Relaxed surfaces of Mo2O3 (Ia-3)

Miller indices refer to the conventional cell with roughly a = 10.0 Å. A slab's termination, or an adsorbate's site, needn't be the most stable one. Unless it was free, the lattice is the bulk crystal's, which may come from another functional.

A (310) slab (64 Mo and 96 O atoms, net moment 2 μB), relaxed in r2SCAN+U with the first 80 atoms held:
160
Lattice="9.9212 0 0 4.9585 15.7206 0 0 0 29.4318" pbc="T T F"
Mo 7.47 10.745 11.597
O 1.07 1.446 11.74
O 8.779 9.014 11.802
Mo 9.927 4.949 11.9
O 11.461 9.436 11.996
Mo 4.586 13.181 12
Mo 9.547 13.243 12.021
O 6.532 1.235 12.085
Mo 4.966 5.694 12.153
O 3.806 1.667 12.288
O 6.078 9.291 12.39
Mo 7.421 15.687 12.478
O 6.03 3.917 12.578
O 13.321 11.513 12.682
Mo 2.486 7.694 12.831
Mo 7.446 7.694 12.831
O 6.126 11.979 12.783
O 8.767 3.408 12.878
O 1.571 3.875 12.98
O 8.862 11.471 13.084
Mo 12.43 15.422 13.183
O 8.814 6.097 13.272
O 11.086 13.721 13.374
Mo 9.927 9.694 13.509
Mo 5.346 2.145 13.641
O 8.36 14.153 13.577
Mo 10.306 2.206 13.662
O 3.431 5.952 13.666
Mo 4.966 10.439 13.762
O 6.114 6.373 13.86
O 13.823 13.942 13.922
Mo 7.423 4.642 14.065
O 3.854 8.693 14.153
O 1.542 0.498 14.297
O 8.781 0.95 14.399
Mo 7.446 12.393 14.425
Mo 12.407 12.393 14.425
O 11.074 8.116 14.451
O 8.392 8.568 14.553
O 6.08 0.374 14.697
Mo 2.511 4.424 14.785
O 10.991 10.845 14.928
O 3.82 2.693 14.99
Mo 9.927 14.348 15.088
O 6.503 3.114 15.184
Mo 4.588 6.922 15.209
Mo 9.549 6.86 15.188
O 6.532 10.634 15.273
Mo 4.966 15.093 15.341
O 3.806 11.066 15.476
O 1.12 2.969 15.578
Mo 12.383 9.365 15.666
O 6.03 13.316 15.766
O 8.363 5.191 15.87
Mo 2.488 1.372 16.019
Mo 7.448 1.372 16.019
O 11.088 5.658 15.971
O 8.767 12.807 16.066
O 11.493 13.274 16.168
O 3.904 5.149 16.272
Mo 7.472 9.1 16.371
O 8.814 15.496 16.46
O 6.128 7.399 16.562
Mo 4.968 3.372 16.697
O 3.402 7.831 16.765
Mo 5.346 11.544 16.829
Mo 10.306 11.605 16.85
Mo 9.929 4.117 16.95
O 13.352 15.351 16.854
O 1.155 0.052 17.048
O 8.864 7.62 17.11
O 8.816 2.371 17.341
Mo 7.423 14.042 17.253
O 11.463 9.897 17.485
O 6.116 1.794 17.639
Mo 2.488 6.072 17.613
Mo 7.448 6.072 17.613
O 8.781 10.349 17.587
O 3.433 2.247 17.741
O 6.08 9.773 17.885
O 8.232 3.078 7.6
O 6.282 12.782 8.346
O 3.44 5.47 8.356
Mo 7.465 1.409 8.565
O 13.649 15.47 8.781
Mo 9.327 3.908 8.894
Mo 4.447 3.827 8.968
O 11.006 7.26 9.07
O 11.039 15.707 9.134
Mo 5.294 11.501 9.309
O 3.418 2.159 9.52
O 6.051 2.669 9.664
Mo 12.255 14.164 9.714
Mo 7.201 13.608 9.845
O 8.865 2.162 9.936
Mo 2.444 6.013 9.87
O 6.482 10.053 9.889
O 3.917 9.986 9.984
O 13.665 12.555 10.056
O 11.147 4.398 10.181
Mo 9.782 0.379 10.433
Mo 4.908 1.016 10.523
O 8.403 4.773 10.466
Mo 10.35 8.281 10.556
O 8.399 12.289 10.559
Mo 5.212 8.565 10.662
O 11.075 12.715 10.682
O 3.836 4.556 10.765
Mo 12.361 11.09 10.914
O 8.703 14.966 10.922
O 3.655 7.169 11.124
Mo 2.486 2.992 11.237
O 6.384 6.884 11.198
Mo 7.419 3.066 11.261
O 6.025 14.52 11.252
O 13.35 14.855 11.334
O 11.062 6.685 11.576
Mo 12.49 13.793 17.955
O 6.098 4.507 18.116
O 3.861 12.102 18.19
Mo 4.964 8.039 18.34
Mo 4.631 0.539 18.353
Mo 9.615 0.637 18.444
Mo 10.035 8.763 18.407
O 6.505 12.461 18.386
O 1.572 4.257 18.484
O 8.818 4.759 18.741
O 11.065 12.34 18.749
O 11.021 7.027 18.828
Mo 7.445 3.041 18.916
O 8.389 14.622 19.062
O 3.758 6.458 19.233
Mo 7.393 10.783 19.225
O 11.077 14.988 19.151
O 6.523 6.959 19.27
Mo 12.481 10.791 19.342
O 13.872 14.543 19.425
Mo 2.675 2.787 19.584
O 1.29 1.17 19.705
O 3.719 9.053 19.697
O 8.263 1.36 19.832
Mo 5.318 5.305 19.88
Mo 5.004 12.809 19.865
Mo 9.837 13.415 19.999
Mo 10.416 4.977 20.095
O 11.048 9.446 20.126
O 4.02 1.27 20.294
Mo 12.25 7.764 20.278
O 8.683 11.801 20.509
O 4.017 3.889 20.634
O 6.681 3.878 20.695
Mo 7.454 15.492 20.687
Mo 12.331 15.569 20.697
O 6.124 11.259 20.77
Mo 5.492 2.428 21.231
O 6.118 13.954 21.239
O 10.953 6.209 21.252
O 8.786 14.169 21.657
Mo 7.415 12.585 21.781
O 6.372 0.888 21.975
